Relaxed structures: P31c Si3N4(10-10) on Pcca BiGaO3(001)

2 cells of Si3N4(10-10) on 3 of BiGaO3(001), with [0001] along [100]; the film is strained by −0.4% and −3.6% in the plane and +1.2% along its normal. The learned potential PET-MAD placed the film on the substrate, for up to three pairs of terminations. DFT then relaxed up to 6 Å on each side of the interface, with the rest of the substrate held and the rest of the film rigid, and the same atoms of each slab alone.

The interface (24 Bi, 24 Ga, 96 N, 72 O and 72 Si atoms), relaxed in r2SCAN+rVV10:
288
Lattice="0 5.4134 0 -15.4294 0 0 0 0 53.76" pbc="T T F"
O -12.032 3.028 6.631
O -6.889 3.028 6.631
O -1.746 3.028 6.631
Bi -10.56 4.145 7.641
Bi -5.417 4.145 7.641
Bi -0.274 4.145 7.641
Ga -12.72 2.04 7.972
Ga -7.577 2.04 7.972
Ga -2.434 2.04 7.972
O -14.514 2.176 8.289
O -9.371 2.176 8.289
O -4.228 2.176 8.289
O -11.798 0.543 8.56
O -6.655 0.543 8.56
O -1.512 0.543 8.56
O -11.81 3.261 9.257
O -6.667 3.261 9.257
O -1.524 3.261 9.257
O -14.548 4.848 9.752
O -9.405 4.848 9.752
O -4.262 4.848 9.752
Bi -10.368 1.34 10.059
Bi -5.225 1.34 10.059
Bi -0.081 1.34 10.059
Ga -12.977 4.161 10.401
Ga -7.834 4.161 10.401
Ga -2.691 4.161 10.401
O -13.55 2.678 11.415
O -8.406 2.678 11.415
O -3.263 2.678 11.415
O -12.117 5.403 11.475
O -6.973 5.403 11.475
O -1.83 5.403 11.475
Ga -12.858 1.353 12.528
Ga -7.715 1.353 12.528
Ga -2.572 1.353 12.528
Bi -10.286 4.06 12.793
Bi -5.143 4.06 12.793
Bi 0 4.06 12.793
O -14.242 0.512 13.414
O -9.099 0.512 13.414
O -3.956 0.512 13.414
O -11.473 2.194 13.414
O -6.33 2.194 13.414
O -1.187 2.194 13.414
O -14.242 3.219 14.422
O -9.099 3.219 14.422
O -3.956 3.219 14.422
O -11.473 4.901 14.422
O -6.33 4.901 14.422
O -1.187 4.901 14.422
Bi -10.286 1.353 15.043
Bi -5.143 1.353 15.043
Bi 0 1.353 15.043
Ga -12.858 4.06 15.308
Ga -7.715 4.06 15.308
Ga -2.572 4.06 15.308
O -13.576 0 16.387
O -8.432 0 16.387
O -3.289 0 16.387
O -12.14 2.707 16.387
O -6.997 2.707 16.387
O -1.854 2.707 16.387
Ga -12.858 1.353 17.466
Ga -7.715 1.353 17.466
Ga -2.572 1.353 17.466
Bi -10.286 4.06 17.732
Bi -5.143 4.06 17.732
Bi 0 4.06 17.732
O -11.473 0.512 18.353
O -6.33 0.512 18.353
O -1.187 0.512 18.353
O -14.242 2.194 18.353
O -9.099 2.194 18.353
O -3.956 2.194 18.353
O -11.473 3.219 19.36
O -6.33 3.219 19.36
O -1.187 3.219 19.36
O -14.242 4.901 19.36
O -9.099 4.901 19.36
O -3.956 4.901 19.36
Bi -10.286 1.353 19.982
Bi -5.143 1.353 19.982
Bi 0 1.353 19.982
Ga -12.858 4.06 20.247
Ga -7.715 4.06 20.247
Ga -2.572 4.06 20.247
O -3.334 2.643 21.222
O -13.566 2.636 21.252
O -8.426 2.666 21.324
O -12.206 5.398 21.406
O -7.117 5.395 21.382
O -1.93 5.36 21.401
Ga -2.56 1.443 22.391
Ga -7.568 1.441 22.458
Ga -12.737 1.491 22.463
Bi -15.413 4.144 22.551
Bi -5.067 4.152 22.65
Bi -10.052 4.291 22.612
O -0.951 2.218 22.903
O -6.028 2.239 23.055
O -11.193 2.383 23.098
O -3.644 0.5 23.572
O -13.81 0.517 23.691
O -8.683 0.637 23.755
O -13.985 3.153 23.953
O -3.676 3.253 24.053
O -8.843 3.416 24.179
O -11.206 5.09 24.179
O -6.218 5.102 24.198
O -0.959 4.833 24.279
Ga -12.877 4.506 24.533
Bi -0.005 1.618 24.922
Bi -4.94 1.476 25.003
Bi -10.083 1.806 24.98
Ga -2.6 4.459 24.975
Ga -7.787 4.735 25.121
O -2.915 0.756 26.092
N -12.84 4.383 26.406
O -8.055 0.731 26.556
N -7.513 3.49 26.652
N -5.127 4.979 26.66
N -15.396 3.049 26.754
N -10.218 3.627 26.771
N -2.688 3.725 26.81
O -14.988 0.242 27.08
Si -3.546 5.14 27.242
Si -6.071 3.864 27.334
Si -14.263 4.118 27.267
Si -11.475 4.465 27.332
Si -1.328 3.381 27.726
Si -8.849 3.533 27.735
Si -7.983 0.815 28.206
Si -0.224 0.733 28.505
N -1.276 2.053 28.825
N -8.869 2.173 28.768
N -8.795 4.862 28.838
N -11.495 5.361 28.788
N -3.725 0.106 28.913
N -13.733 3.801 28.938
N -1.128 4.747 28.88
N -5.866 3.663 28.992
N -6.482 0.978 29.145
N -14.213 1.036 29.407
Si -13.046 5.233 29.605
Si -5.289 5.21 29.554
Si -10.115 5.121 29.891
Si -2.418 5.103 29.951
Si -6.322 2.423 30.092
Si -14.06 2.571 30.129
Si -9.201 2.417 30.45
Si -1.528 2.415 30.494
N -10.358 3.648 30.754
N -2.695 3.627 30.791
N -9.867 0.942 31.064
N -2.106 0.915 31.112
N -7.659 2.755 31.131
N -15.412 2.838 31.156
N -5.033 4.93 31.245
N -12.664 4.978 31.25
N -5.068 2.195 31.264
N -12.783 2.282 31.28
Si -4.132 3.542 31.707
Si -11.789 3.578 31.708
Si -5.138 0.839 32.303
Si -12.85 0.89 32.296
Si -9.921 0.843 32.808
Si -2.207 0.843 32.808
Si -15.181 2.476 32.833
Si -7.467 2.476 32.833
N -14.366 0.979 33.103
N -6.652 0.979 33.103
N -11.536 0.844 33.418
N -3.821 0.844 33.418
N -9.082 2.224 33.382
N -1.368 2.224 33.382
N -11.537 3.551 33.415
N -3.823 3.551 33.415
N -9.083 4.931 33.452
N -1.368 4.931 33.452
N -14.365 3.684 33.731
N -6.651 3.684 33.731
Si -9.922 3.549 34.024
Si -2.208 3.549 34.024
Si -15.181 5.181 33.999
Si -7.466 5.181 33.999
Si -12.852 3.552 34.537
Si -5.138 3.552 34.537
Si -11.824 0.85 35.127
Si -4.109 0.85 35.127
N -12.746 2.219 35.589
N -5.032 2.219 35.589
N -12.769 4.923 35.562
N -5.055 4.923 35.562
N -15.378 0.099 35.683
N -7.664 0.099 35.683
N -9.838 3.673 35.746
N -2.123 3.673 35.746
N -10.38 0.974 36.062
N -2.666 0.974 36.062
Si -9.216 5.168 36.347
Si -1.501 5.168 36.347
Si -14.039 5.169 36.711
Si -6.324 5.169 36.711
Si -10.181 2.464 36.912
Si -2.466 2.464 36.912
Si -13.074 2.461 37.276
Si -5.359 2.461 37.276
N -14.24 3.679 37.561
N -6.525 3.679 37.561
N -13.693 0.964 37.876
N -5.979 0.964 37.876
N -11.521 2.807 37.939
N -3.806 2.807 37.939
N -8.888 4.929 38.034
N -1.174 4.929 38.034
N -8.913 2.217 38.063
N -1.198 2.217 38.063
Si -7.967 3.559 38.496
Si -0.253 3.559 38.496
Si -8.995 0.847 39.087
Si -1.28 0.847 39.087
Si -13.779 0.843 39.599
Si -6.064 0.843 39.599
Si -11.324 2.476 39.623
Si -3.609 2.476 39.623
N -10.509 0.979 39.893
N -2.794 0.979 39.893
N -15.393 0.844 40.209
N -7.679 0.844 40.209
N -12.94 2.224 40.172
N -5.225 2.224 40.172
N -15.395 3.551 40.206
N -7.68 3.551 40.206
N -12.94 4.931 40.242
N -5.225 4.931 40.242
N -10.508 3.684 40.521
N -2.793 3.684 40.521
Si -13.78 3.549 40.814
Si -6.065 3.549 40.814
Si -11.323 5.181 40.79
Si -3.609 5.181 40.79
Si -8.995 3.552 41.328
Si -1.28 3.552 41.328
Si -7.945 0.901 41.924
Si -0.231 0.901 41.924
N -8.898 4.954 42.309
N -1.183 4.954 42.309
N -8.883 2.254 42.406
N -1.168 2.254 42.406
N -11.55 0.094 42.454
N -3.835 0.094 42.454
N -13.739 3.659 42.549
N -6.024 3.659 42.549
N -14.221 1.06 42.846
N -6.506 1.06 42.846
Si -13.139 5.187 43.069
Si -5.424 5.187 43.069
Si -10.178 5.169 43.419
Si -2.464 5.169 43.419
Si -13.967 2.494 43.847
Si -6.253 2.494 43.847
Si -9.214 2.468 44.093
Si -1.499 2.468 44.093
N -10.364 3.72 44.338
N -2.649 3.72 44.338
N -9.84 0.939 44.583
N -2.126 0.939 44.583
N -13.008 4.934 44.718
N -5.293 4.934 44.718
N -15.386 2.643 44.89
N -7.672 2.643 44.89
N -12.611 2.278 45.038
N -4.896 2.278 45.038
Si -11.823 3.829 45.275
Si -4.108 3.829 45.275
Si -12.868 0.737 45.951
Si -5.153 0.737 45.951
Si -10.096 0.668 46.246
Si -2.381 0.668 46.246
Si -15.399 1.824 46.451
Si -7.684 1.824 46.451
N -11.45 5.134 46.554
N -3.735 5.134 46.554
N -14.127 0.979 46.978
N -6.412 0.979 46.978
N -9.199 1.674 47.135
N -1.485 1.674 47.135

The strained slab of P31c Si3N4(10-10) alone (96 N and 72 Si atoms), relaxed in r2SCAN+rVV10:
168
Lattice="0 5.4134 0 -15.4294 0 0 0 0 34.56" pbc="T T F"
N -13.045 4.365 6.95
N -5.33 4.365 6.95
N -10.261 3.692 7.096
N -2.546 3.692 7.096
N -15.315 2.43 7.541
N -7.6 2.43 7.541
Si -11.539 4.513 7.639
Si -3.824 4.513 7.639
Si -13.958 3.373 7.838
Si -6.243 3.373 7.838
Si -9.014 3.442 8.14
Si -1.3 3.442 8.14
Si -7.969 1.125 8.805
Si -0.254 1.125 8.805
N -8.761 4.99 9.042
N -1.046 4.99 9.042
N -11.532 5.345 9.188
N -3.818 5.345 9.188
N -9.165 2.221 9.368
N -1.45 2.221 9.368
N -13.709 3.658 9.502
N -5.995 3.658 9.502
N -14.218 1.02 9.737
N -6.503 1.02 9.737
Si -13.073 5.18 9.998
Si -5.359 5.18 9.998
Si -10.116 5.204 10.24
Si -2.401 5.204 10.24
Si -14.044 2.469 10.666
Si -6.33 2.469 10.666
Si -9.29 2.479 11.018
Si -1.575 2.479 11.019
N -10.369 3.769 11.239
N -2.654 3.769 11.239
N -9.891 0.951 11.54
N -2.176 0.951 11.54
N -15.415 2.788 11.634
N -7.701 2.788 11.634
N -12.739 4.977 11.684
N -5.025 4.977 11.684
N -12.763 2.257 11.778
N -5.048 2.257 11.778
Si -11.81 3.618 12.166
Si -4.095 3.618 12.166
Si -12.849 0.864 12.771
Si -5.135 0.864 12.771
Si -9.926 0.831 13.276
Si -2.211 0.831 13.276
Si -15.186 2.464 13.3
Si -7.471 2.464 13.3
N -14.371 0.967 13.571
N -6.656 0.967 13.571
N -9.087 2.212 13.85
N -1.373 2.212 13.85
N -11.541 0.832 13.886
N -3.826 0.832 13.886
N -11.542 3.539 13.883
N -3.827 3.539 13.883
N -9.088 4.918 13.919
N -1.373 4.918 13.919
N -14.37 3.672 14.199
N -6.655 3.672 14.199
Si -9.927 3.537 14.492
Si -2.212 3.537 14.492
Si -15.185 5.169 14.467
Si -7.471 5.169 14.467
Si -12.857 3.54 15.005
Si -5.142 3.54 15.005
Si -11.828 0.838 15.595
Si -4.114 0.838 15.595
N -12.774 4.91 16.029
N -5.059 4.91 16.029
N -12.751 2.207 16.057
N -5.036 2.207 16.057
N -15.383 0.087 16.151
N -7.668 0.087 16.151
N -9.842 3.661 16.214
N -2.128 3.661 16.214
N -10.385 0.962 16.529
N -2.671 0.962 16.529
Si -9.221 5.155 16.815
Si -1.506 5.155 16.815
Si -14.044 5.157 17.179
Si -6.329 5.157 17.179
Si -10.186 2.452 17.38
Si -2.471 2.452 17.38
Si -13.079 2.448 17.744
Si -5.364 2.448 17.744
N -14.245 3.667 18.029
N -6.53 3.667 18.029
N -13.698 0.952 18.344
N -5.983 0.952 18.344
N -11.525 2.795 18.407
N -3.811 2.795 18.407
N -8.917 2.205 18.531
N -1.203 2.205 18.531
N -8.893 4.917 18.502
N -1.179 4.917 18.502
Si -7.972 3.547 18.964
Si -0.257 3.547 18.964
Si -9 0.835 19.555
Si -1.285 0.835 19.555
Si -13.783 0.831 20.067
Si -6.069 0.831 20.067
Si -11.329 2.464 20.091
Si -3.614 2.464 20.091
N -10.514 0.967 20.361
N -2.799 0.967 20.361
N -12.945 2.212 20.64
N -5.23 2.212 20.64
N -15.398 0.832 20.677
N -7.683 0.832 20.677
N -15.399 3.539 20.674
N -7.685 3.539 20.674
N -12.945 4.918 20.71
N -5.23 4.918 20.71
N -10.513 3.672 20.989
N -2.798 3.672 20.989
Si -13.784 3.537 21.282
Si -6.07 3.537 21.282
Si -11.328 5.169 21.258
Si -3.614 5.169 21.258
Si -9 3.54 21.796
Si -1.285 3.54 21.796
Si -7.95 0.888 22.392
Si -0.236 0.888 22.392
N -8.903 4.941 22.777
N -1.188 4.941 22.777
N -11.554 0.082 22.922
N -3.84 0.082 22.922
N -8.887 2.242 22.873
N -1.173 2.242 22.873
N -13.744 3.647 23.017
N -6.029 3.647 23.017
N -14.226 1.048 23.314
N -6.511 1.048 23.314
Si -13.144 5.175 23.537
Si -5.429 5.175 23.537
Si -10.183 5.157 23.887
Si -2.468 5.157 23.887
Si -13.972 2.482 24.315
Si -6.257 2.482 24.315
Si -9.219 2.456 24.561
Si -1.504 2.456 24.561
N -10.368 3.708 24.806
N -2.654 3.708 24.806
N -9.845 0.927 25.051
N -2.13 0.927 25.051
N -13.013 4.922 25.186
N -5.298 4.922 25.186
N -15.391 2.631 25.358
N -7.677 2.631 25.358
N -12.616 2.266 25.506
N -4.901 2.266 25.506
Si -11.828 3.817 25.742
Si -4.113 3.817 25.742
Si -12.873 0.724 26.419
Si -5.158 0.724 26.419
Si -10.101 0.656 26.714
Si -2.386 0.656 26.714
Si -15.404 1.812 26.919
Si -7.689 1.812 26.919
N -11.454 5.122 27.021
N -3.74 5.122 27.021
N -14.132 0.967 27.446
N -6.417 0.967 27.446
N -9.204 1.662 27.603
N -1.489 1.662 27.603

The interface (24 Bi, 24 Ga, 96 N, 72 O and 72 Si atoms), relaxed in r2SCAN+rVV10:
288
Lattice="0 5.4134 0 -15.4294 0 0 0 0 53.76" pbc="T T F"
O -12.032 3.028 6.73
O -6.889 3.028 6.73
O -1.746 3.028 6.73
Bi -10.56 4.145 7.74
Bi -5.417 4.145 7.74
Bi -0.274 4.145 7.74
Ga -12.72 2.04 8.071
Ga -7.577 2.04 8.071
Ga -2.434 2.04 8.071
O -14.514 2.176 8.387
O -9.371 2.176 8.387
O -4.228 2.176 8.387
O -11.798 0.543 8.659
O -6.655 0.543 8.659
O -1.512 0.543 8.659
O -11.81 3.261 9.356
O -6.667 3.261 9.356
O -1.524 3.261 9.356
O -14.548 4.848 9.851
O -9.405 4.848 9.851
O -4.262 4.848 9.851
Bi -10.368 1.34 10.158
Bi -5.225 1.34 10.158
Bi -0.081 1.34 10.158
Ga -12.977 4.161 10.5
Ga -7.834 4.161 10.5
Ga -2.691 4.161 10.5
O -13.55 2.678 11.514
O -8.406 2.678 11.514
O -3.263 2.678 11.514
O -12.117 5.403 11.574
O -6.973 5.403 11.574
O -1.83 5.403 11.574
Ga -12.858 1.353 12.626
Ga -7.715 1.353 12.626
Ga -2.572 1.353 12.626
Bi -10.286 4.06 12.892
Bi -5.143 4.06 12.892
Bi 0 4.06 12.892
O -14.242 0.512 13.513
O -9.099 0.512 13.513
O -3.956 0.512 13.513
O -11.473 2.194 13.513
O -6.33 2.194 13.513
O -1.187 2.194 13.513
O -14.242 3.219 14.521
O -9.099 3.219 14.521
O -3.956 3.219 14.521
O -11.473 4.901 14.521
O -6.33 4.901 14.521
O -1.187 4.901 14.521
Bi -10.286 1.353 15.142
Bi -5.143 1.353 15.142
Bi 0 1.353 15.142
Ga -12.858 4.06 15.407
Ga -7.715 4.06 15.407
Ga -2.572 4.06 15.407
O -13.576 0 16.486
O -8.432 0 16.486
O -3.289 0 16.486
O -12.14 2.707 16.486
O -6.997 2.707 16.486
O -1.854 2.707 16.486
Ga -12.858 1.353 17.566
Ga -7.715 1.353 17.566
Ga -2.572 1.353 17.566
Bi -10.286 4.06 17.831
Bi -5.143 4.06 17.831
Bi 0 4.06 17.831
O -11.473 0.512 18.452
O -6.33 0.512 18.452
O -1.187 0.512 18.452
O -14.242 2.194 18.452
O -9.099 2.194 18.452
O -3.956 2.194 18.452
O -11.473 3.219 19.459
O -6.33 3.219 19.459
O -1.187 3.219 19.459
O -14.242 4.901 19.459
O -9.099 4.901 19.459
O -3.956 4.901 19.459
Bi -10.286 1.353 20.081
Bi -5.143 1.353 20.081
Bi 0 1.353 20.081
Ga -12.858 4.06 20.346
Ga -7.715 4.06 20.346
Ga -2.572 4.06 20.346
O -13.638 2.683 21.352
O -8.36 2.687 21.401
O -3.4 2.671 21.358
O -12.119 5.402 21.398
O -7.062 5.347 21.55
O -1.913 5.287 21.571
Ga -12.798 1.425 22.407
Ga -2.478 1.456 22.418
Ga -7.672 1.424 22.542
Bi -10.094 4.247 22.718
Bi -5.281 4.09 22.827
Bi -15.349 4.046 22.9
O -0.959 2.188 23.016
O -11.258 2.287 22.969
O -6.131 2.128 23.334
O -9.003 0.673 23.509
O -3.683 0.496 23.601
O -13.877 0.584 23.616
O -3.848 3.248 24.347
O -8.841 3.308 24.264
O -11.204 4.973 24.425
O -13.808 3.324 24.576
O -6.257 4.956 24.578
Ga -2.647 4.592 24.652
O -0.886 4.568 24.68
Bi -10.361 1.641 24.869
Ga -12.979 4.935 24.881
Bi -4.987 1.438 25.109
Ga -7.795 4.258 25.471
Bi -14.757 1.876 25.89
O -2.968 0.306 26.07
O -8.853 0.359 26.116
O -13.166 0.648 26.294
Si -2.482 0.514 27.584
Si -9.281 0.607 27.667
Si -7.736 3.426 27.766
N -2.053 2.152 28.02
N -14.601 2.822 28.026
N -9.029 2.267 28.099
N -10.935 0.688 28.286
N -1.432 4.809 28.304
N -4.015 0.672 28.44
Si -0.752 3.191 28.48
N -8.498 4.807 28.525
N -6.215 2.98 28.634
N -11.853 3.403 28.599
N -4.715 3.388 28.6
Si -10.63 2.271 28.916
Si -3.514 2.194 29.018
Si -13.481 3.187 29.317
Si -11.684 4.955 29.352
Si -4.344 4.865 29.541
N -13.333 4.853 29.992
Si -1.375 4.95 30.052
N -0.599 3.443 30.241
Si -8.866 4.872 30.2
Si -6.456 3.308 30.314
N -5.72 4.835 30.495
N -0.435 0.788 30.658
N -13.308 2.06 30.692
N -10.512 2.213 30.664
N -2.941 2.173 30.67
N -10.521 4.897 30.665
N -2.98 4.88 30.657
N -8.101 0.835 30.799
N -8.057 3.512 30.799
Si -14.172 0.565 31.058
N -5.678 2.082 31.155
Si -1.263 2.197 31.193
Si -8.957 2.191 31.333
Si -6.513 0.617 31.35
Si -11.894 2.204 31.703
Si -4.144 2.183 31.867
Si -10.881 4.899 32.35
Si -3.168 4.896 32.376
N -14.407 0.305 32.829
N -11.828 0.839 32.761
N -11.815 3.524 32.806
N -4.059 0.827 32.875
N -1.154 2.113 32.937
N -4.066 3.541 32.856
N -6.712 0.21 32.981
N -8.892 2.075 33.03
N -9.426 4.786 33.297
N -1.711 4.786 33.297
Si -8.261 0.592 33.583
Si -0.547 0.592 33.583
Si -13.084 0.59 33.946
Si -5.37 0.59 33.946
Si -9.227 3.296 34.147
Si -1.512 3.296 34.147
Si -12.12 3.299 34.511
Si -4.405 3.299 34.511
N -13.285 2.081 34.796
N -5.571 2.081 34.796
N -12.739 4.796 35.112
N -5.024 4.796 35.112
N -10.566 2.953 35.174
N -2.851 2.953 35.174
N -7.934 0.831 35.27
N -0.219 0.831 35.27
N -7.958 3.542 35.298
N -0.243 3.542 35.298
Si -14.727 2.201 35.732
Si -7.013 2.201 35.732
Si -8.04 4.913 36.323
Si -0.326 4.913 36.323
Si -12.824 4.916 36.834
Si -5.109 4.916 36.834
Si -10.369 3.283 36.858
Si -2.655 3.283 36.858
N -9.554 4.781 37.129
N -1.84 4.781 37.129
N -14.44 2.209 37.441
N -6.725 2.209 37.441
N -11.985 3.536 37.408
N -4.271 3.536 37.408
N -14.439 4.915 37.444
N -6.724 4.915 37.444
N -11.986 0.829 37.477
N -4.271 0.829 37.477
N -9.553 2.075 37.757
N -1.839 2.075 37.757
Si -10.369 0.578 38.025
Si -2.654 0.578 38.025
Si -12.825 2.21 38.05
Si -5.11 2.21 38.05
Si -8.04 2.208 38.563
Si -0.326 2.208 38.563
Si -14.726 4.909 39.153
Si -7.012 4.909 39.153
N -7.957 0.837 39.587
N -0.243 0.837 39.587
N -7.934 3.54 39.615
N -0.22 3.54 39.615
N -10.566 0.247 39.709
N -2.852 0.247 39.709
N -12.74 2.087 39.772
N -5.026 2.087 39.772
N -13.283 4.786 40.087
N -5.569 4.786 40.087
Si -12.119 0.592 40.373
Si -4.404 0.592 40.373
Si -9.227 0.59 40.737
Si -1.512 0.59 40.737
Si -13.084 3.296 40.938
Si -5.369 3.296 40.938
Si -8.262 3.299 41.302
Si -0.548 3.299 41.302
N -9.428 2.081 41.587
N -1.713 2.081 41.587
N -8.881 4.796 41.902
N -1.167 4.796 41.902
N -14.423 2.953 41.965
N -6.709 2.953 41.965
N -11.806 3.546 42.037
N -4.091 3.546 42.037
N -11.819 0.823 42.052
N -4.105 0.823 42.052
Si -10.895 2.194 42.483
Si -3.18 2.194 42.483
Si -11.912 4.886 43.09
Si -4.197 4.886 43.09
Si -8.974 4.867 43.618
Si -1.259 4.867 43.618
Si -14.213 3.244 43.691
Si -6.499 3.244 43.691
N -13.344 4.716 44.017
N -5.629 4.716 44.017
N -8.152 3.463 44.135
N -0.437 3.463 44.135
N -10.627 2.2 44.165
N -2.912 2.2 44.165
N -10.593 4.856 44.177
N -2.878 4.856 44.177
N -8.258 0.677 44.533
N -0.543 0.677 44.533
N -13.464 2.059 44.654
N -5.749 2.059 44.654
Si -9.015 2.155 44.7
Si -1.3 2.155 44.7
Si -11.911 2.199 45.33
Si -4.196 2.199 45.33
Si -13.601 0.411 45.378
Si -5.886 0.411 45.378
Si -10.99 4.935 45.858
Si -3.275 4.935 45.858
N -12.029 0.733 46.14
N -4.314 0.733 46.14
Si -8.234 0.399 46.346
Si -0.519 0.399 46.346
N -8.931 2.022 46.502
N -1.217 2.022 46.502
N -11.468 3.376 46.492
N -3.754 3.376 46.492
N -14.471 5.312 46.686
N -6.756 5.312 46.686
N -9.55 4.859 46.865
N -1.835 4.859 46.865
Si -9.879 3.234 47.043
Si -2.164 3.234 47.043

The strained slab of P31c Si3N4(10-10) alone (96 N and 72 Si atoms), relaxed in r2SCAN+rVV10:
168
Lattice="0 5.4134 0 -15.4294 0 0 0 0 33.6" pbc="T T F"
Si -9.802 0.554 7.203
Si -2.087 0.555 7.203
N -9.475 2.173 7.363
N -1.76 2.173 7.363
N -14.399 2.642 7.522
N -6.684 2.642 7.522
N -11.393 0.696 7.748
N -3.679 0.696 7.748
N -8.857 4.755 7.714
N -1.142 4.755 7.715
Si -8.165 3.138 7.877
Si -0.45 3.139 7.877
N -11.962 3.468 8.083
N -4.247 3.468 8.083
Si -10.92 2.258 8.371
Si -3.205 2.258 8.371
Si -13.537 3.142 8.843
Si -5.822 3.142 8.843
Si -11.846 4.931 8.902
Si -4.131 4.931 8.902
Si -8.956 4.892 9.523
Si -1.241 4.892 9.523
N -13.4 4.783 9.572
N -5.686 4.783 9.573
N -8.194 3.407 9.683
N -0.479 3.407 9.683
N -8.088 0.777 10.093
N -0.374 0.777 10.093
N -10.527 2.173 10.056
N -2.812 2.172 10.056
N -10.565 4.927 10.074
N -2.85 4.928 10.074
N -13.27 2.023 10.19
N -5.555 2.023 10.19
Si -14.15 0.561 10.53
Si -6.436 0.561 10.53
Si -8.905 2.184 10.612
Si -1.19 2.184 10.612
Si -11.851 2.197 11.141
Si -4.136 2.197 11.141
Si -10.84 4.917 11.758
Si -3.125 4.917 11.758
N -14.359 0.286 12.249
N -6.644 0.286 12.249
N -11.746 0.858 12.201
N -4.031 0.858 12.201
N -11.762 3.544 12.189
N -4.047 3.544 12.189
N -8.794 2.123 12.331
N -1.08 2.123 12.331
N -9.371 4.799 12.655
N -1.656 4.799 12.655
Si -8.206 0.605 12.941
Si -0.491 0.605 12.941
Si -13.029 0.604 13.305
Si -5.314 0.604 13.305
Si -9.171 3.309 13.506
Si -1.457 3.309 13.506
Si -12.064 3.312 13.87
Si -4.349 3.312 13.87
N -13.23 2.094 14.155
N -5.515 2.094 14.155
N -10.511 2.966 14.533
N -2.796 2.966 14.533
N -12.683 4.809 14.47
N -4.969 4.809 14.47
N -7.879 0.844 14.628
N -0.164 0.844 14.628
N -7.903 3.555 14.657
N -0.188 3.555 14.657
Si -14.672 2.214 15.09
Si -6.957 2.214 15.09
Si -7.985 4.926 15.681
Si -0.27 4.926 15.681
Si -10.314 3.297 16.217
Si -2.599 3.297 16.217
Si -12.769 4.93 16.193
Si -5.054 4.93 16.193
N -9.499 4.794 16.487
N -1.784 4.794 16.487
N -11.93 0.842 16.836
N -4.215 0.842 16.836
N -14.385 2.222 16.8
N -6.67 2.222 16.8
N -11.93 3.549 16.766
N -4.215 3.549 16.766
N -14.383 4.929 16.803
N -6.669 4.929 16.803
N -9.498 2.088 17.115
N -1.783 2.088 17.115
Si -10.313 0.591 17.384
Si -2.599 0.591 17.384
Si -12.77 2.224 17.408
Si -5.055 2.224 17.408
Si -7.985 2.221 17.922
Si -0.27 2.221 17.922
Si -14.671 4.923 18.511
Si -6.956 4.923 18.511
N -7.902 0.85 18.946
N -0.187 0.85 18.946
N -7.879 3.554 18.974
N -0.164 3.554 18.974
N -10.511 0.261 19.067
N -2.796 0.261 19.067
N -12.685 2.1 19.13
N -4.97 2.1 19.13
N -13.228 4.799 19.446
N -5.513 4.799 19.446
Si -12.063 0.605 19.732
Si -4.349 0.605 19.732
Si -9.172 0.604 20.096
Si -1.457 0.604 20.096
Si -13.029 3.309 20.296
Si -5.314 3.309 20.296
Si -8.207 3.312 20.66
Si -0.492 3.312 20.66
N -9.373 2.094 20.945
N -1.658 2.094 20.945
N -14.368 2.966 21.323
N -6.653 2.966 21.323
N -8.826 4.809 21.261
N -1.111 4.809 21.261
N -11.764 0.836 21.411
N -4.049 0.836 21.411
N -11.75 3.559 21.395
N -4.036 3.559 21.395
Si -10.84 2.207 21.841
Si -3.125 2.207 21.841
Si -11.857 4.899 22.449
Si -4.142 4.899 22.449
Si -14.158 3.257 23.05
Si -6.443 3.257 23.05
Si -8.918 4.88 22.977
Si -1.204 4.88 22.977
N -13.288 4.73 23.376
N -5.574 4.73 23.376
N -10.572 2.214 23.523
N -2.857 2.214 23.523
N -8.096 3.476 23.494
N -0.382 3.476 23.494
N -10.538 4.87 23.536
N -2.823 4.87 23.536
N -8.203 0.69 23.891
N -0.488 0.69 23.891
N -13.408 2.072 24.012
N -5.694 2.072 24.012
Si -8.959 2.169 24.059
Si -1.245 2.169 24.059
Si -13.545 0.424 24.737
Si -5.83 0.424 24.737
Si -11.856 2.213 24.689
Si -4.141 2.213 24.689
Si -10.934 4.948 25.216
Si -3.22 4.948 25.216
N -11.973 0.747 25.498
N -4.259 0.747 25.498
Si -8.178 0.412 25.705
Si -0.463 0.412 25.705
N -8.876 2.036 25.86
N -1.161 2.036 25.86
N -11.413 3.389 25.851
N -3.698 3.389 25.851
N -14.415 5.325 26.044
N -6.7 5.325 26.044
N -9.495 4.873 26.224
N -1.78 4.873 26.224
Si -9.823 3.247 26.401
Si -2.108 3.247 26.401
